Relaxed structures from a DFT study of atomic Br adsorbed on Si(100)-(2×1), with one OH and one H on each dimer, and every OH on the same side of the row

They can include metastable forms and reference structures, such as a clean host or a free molecule. Learned potentials proposed many of the starting structures, and made any amorphous part.

A slab (BrH24O4Si56, net moment 1 μB), relaxed in r2SCAN+rVV10 with the first 32 atoms held:
85
Lattice="10.8715 0 0 0 10.8715 0 0 0 28" pbc="T T F"
H 0.806 0.806 5.006
H 6.239 0.804 5
H 1.912 1.912 5.006
H 7.35 1.914 5
H 3.524 3.524 5.006
H 8.957 3.522 5
H 4.63 4.63 5.006
H 10.068 4.632 5
H 0.804 6.239 5
H 6.242 6.242 5.006
H 7.348 7.348 5.006
H 1.914 7.35 5
H 3.522 8.957 5
H 8.959 8.959 5.006
H 4.632 10.068 5
H 10.066 10.066 5.006
Si 0 0 5.928
Si 5.436 0 5.928
Si 2.718 2.718 5.928
Si 8.154 2.718 5.928
Si 0 5.436 5.928
Si 5.436 5.436 5.928
Si 2.718 8.154 5.928
Si 8.154 8.154 5.928
Si 4.077 1.359 7.287
Si 9.513 1.359 7.287
Si 1.359 4.077 7.287
Si 6.795 4.077 7.287
Si 4.077 6.795 7.287
Si 9.513 6.795 7.287
Si 1.359 9.513 7.287
Si 6.795 9.513 7.287
Si 8.126 0.022 8.643
Si 5.446 2.691 8.64
Si 8.192 5.415 8.646
Si 2.692 5.456 8.643
Si 0.017 8.12 8.64
Si 5.414 8.179 8.646
Si 2.74 10.867 8.643
Si 10.855 2.742 8.651
Si 1.371 1.376 9.941
Si 4.049 4.053 9.92
Si 6.805 6.798 9.915
Si 9.497 9.493 9.909
Si 6.779 1.357 10.076
Si 9.536 4.087 10.097
Si 1.353 6.786 10.081
Si 4.081 9.535 10.071
Si 5.45 5.391 11.188
Si 0.019 10.83 11.196
Si 2.71 2.733 11.313
Si 8.144 8.154 11.266
Si 8.146 2.72 11.448
Si 2.706 8.173 11.439
Si 5.429 0.006 11.505
Si 0.029 5.437 11.533
Si 9.561 1.238 12.616
Si 4.207 6.771 12.555
Si 6.727 4.148 12.709
Si 9.449 6.874 12.743
Si 1.29 9.573 12.721
Si 4.002 1.432 12.78
Si 6.854 9.45 12.772
Si 1.417 3.988 12.854
Si 0.397 2.124 13.931
Si 7.65 5.937 13.927
Si 5.91 7.608 13.911
Si 8.669 10.393 13.947
Si 2.187 0.487 13.961
Si 5.022 3.184 14.008
Si 10.369 8.668 13.95
Si 3.09 4.559 14.462
O 3.014 6.113 15.005
H 5.552 2.72 15.323
H 7.98 5.56 15.335
H 10.745 8.306 15.349
H 2.526 0.081 15.356
O 10.528 2.343 15.409
O 5.243 7.846 15.431
O 8.269 0.051 15.466
H 3.746 6.544 15.476
H 8.83 0.772 15.785
H 0.237 2.718 16.087
H 5.775 8.303 16.089
Br 2.546 3.432 16.43

A slab (BrH24O4Si56, net moment 1 μB), relaxed in r2SCAN+rVV10 with the first 32 atoms held:
85
Lattice="10.8715 0 0 0 10.8715 0 0 0 28" pbc="T T F"
H 0.806 0.806 5.006
H 6.239 0.804 5
H 1.912 1.912 5.006
H 7.35 1.914 5
H 3.524 3.524 5.006
H 8.957 3.522 5
H 4.63 4.63 5.006
H 10.068 4.632 5
H 0.804 6.239 5
H 6.242 6.242 5.006
H 7.348 7.348 5.006
H 1.914 7.35 5
H 3.522 8.957 5
H 8.959 8.959 5.006
H 4.632 10.068 5
H 10.066 10.066 5.006
Si 0 0 5.928
Si 5.436 0 5.928
Si 2.718 2.718 5.928
Si 8.154 2.718 5.928
Si 0 5.436 5.928
Si 5.436 5.436 5.928
Si 2.718 8.154 5.928
Si 8.154 8.154 5.928
Si 4.077 1.359 7.287
Si 9.513 1.359 7.287
Si 1.359 4.077 7.287
Si 6.795 4.077 7.287
Si 4.077 6.795 7.287
Si 9.513 6.795 7.287
Si 1.359 9.513 7.287
Si 6.795 9.513 7.287
Si 8.124 0.024 8.652
Si 5.449 2.689 8.653
Si 10.855 2.743 8.652
Si 8.186 5.419 8.651
Si 2.693 5.453 8.652
Si 0.017 8.122 8.651
Si 5.412 8.184 8.651
Si 2.746 10.859 8.654
Si 1.378 1.379 9.931
Si 4.058 4.058 9.93
Si 6.806 6.808 9.913
Si 9.499 9.502 9.914
Si 6.781 1.354 10.091
Si 9.527 4.086 10.087
Si 1.35 6.781 10.087
Si 4.083 9.527 10.091
Si 5.465 5.408 11.212
Si 0.027 10.843 11.214
Si 2.704 2.733 11.333
Si 8.142 8.165 11.29
Si 5.427 0.009 11.536
Si 8.158 2.719 11.465
Si 0.017 5.419 11.534
Si 2.717 8.15 11.464
Si 9.605 1.275 12.639
Si 4.161 6.702 12.637
Si 6.729 4.133 12.716
Si 9.442 6.865 12.745
Si 1.304 9.578 12.717
Si 3.999 1.439 12.805
Si 6.855 9.452 12.803
Si 1.424 4.013 12.865
Si 2.193 0.484 14.024
Si 0.447 2.146 14.036
Si 4.952 3.244 14.026
Si 3.29 4.991 14.036
Si 7.634 5.935 13.962
Si 5.889 7.615 13.976
Si 10.374 8.672 13.962
Si 8.692 10.418 13.976
O 10.473 2.335 15.447
H 5.481 2.889 15.367
H 8.006 5.539 15.351
O 3.104 5.841 15.446
H 10.768 8.299 15.351
H 2.551 10.825 15.364
O 8.326 0.116 15.473
O 5.315 7.981 15.471
H 8.891 0.846 15.771
H 4.585 7.416 15.766
H 0.209 2.598 16.167
H 2.842 5.237 16.169
Br 2.512 2.929 16.361

A slab (BrH24O4Si56, net moment 1 μB), relaxed in r2SCAN+rVV10 with the first 32 atoms held:
85
Lattice="10.8715 0 0 0 10.8715 0 0 0 28" pbc="T T F"
H 0.806 0.806 5.006
H 6.239 0.804 5
H 1.912 1.912 5.006
H 7.35 1.914 5
H 3.524 3.524 5.006
H 8.957 3.522 5
H 4.63 4.63 5.006
H 10.068 4.632 5
H 0.804 6.239 5
H 6.242 6.242 5.006
H 7.348 7.348 5.006
H 1.914 7.35 5
H 3.522 8.957 5
H 8.959 8.959 5.006
H 4.632 10.068 5
H 10.066 10.066 5.006
Si 0 0 5.928
Si 5.436 0 5.928
Si 2.718 2.718 5.928
Si 8.154 2.718 5.928
Si 0 5.436 5.928
Si 5.436 5.436 5.928
Si 2.718 8.154 5.928
Si 8.154 8.154 5.928
Si 4.077 1.359 7.287
Si 9.513 1.359 7.287
Si 1.359 4.077 7.287
Si 6.795 4.077 7.287
Si 4.077 6.795 7.287
Si 9.513 6.795 7.287
Si 1.359 9.513 7.287
Si 6.795 9.513 7.287
Si 8.137 0.016 8.643
Si 5.464 2.695 8.643
Si 10.854 2.736 8.643
Si 8.169 5.417 8.646
Si 2.701 5.458 8.644
Si 0.031 8.13 8.645
Si 5.415 8.171 8.648
Si 2.748 10.833 8.642
Si 1.359 1.341 9.916
Si 4.091 4.092 9.932
Si 6.778 6.79 9.949
Si 9.52 9.514 9.932
Si 6.791 1.347 10.08
Si 9.516 4.085 10.074
Si 1.385 6.811 10.088
Si 4.067 9.487 10.097
Si 2.747 2.686 11.208
Si 8.168 8.142 11.246
Si 5.408 5.457 11.294
Si 0.036 10.841 11.256
Si 8.158 2.714 11.462
Si 0.024 5.445 11.467
Si 5.439 10.839 11.485
Si 2.735 8.135 11.553
Si 9.591 1.288 12.693
Si 4.01 1.404 12.718
Si 1.458 3.993 12.655
Si 6.73 4.136 12.721
Si 9.472 6.868 12.728
Si 6.864 9.414 12.732
Si 1.298 9.571 12.812
Si 4.129 6.727 12.901
Si 0.507 2.24 13.923
Si 4.97 3.158 13.95
Si 7.726 5.882 13.948
Si 2.208 0.537 13.97
Si 3.231 4.811 14.012
Si 10.334 8.675 13.986
Si 8.636 10.387 13.954
Si 6.045 7.585 14.05
H 5.356 2.757 15.332
H 8.127 5.481 15.326
Br 2.746 8.087 15.319
O 8.117 0.002 15.442
H 2.578 0.281 15.387
O 10.862 2.697 15.429
H 10.598 8.301 15.399
O 2.698 4.953 15.563
O 5.864 7.939 15.634
H 2.578 5.889 15.83
H 0.587 3.275 15.92
H 4.948 8.172 15.881
H 8.709 0.551 15.965
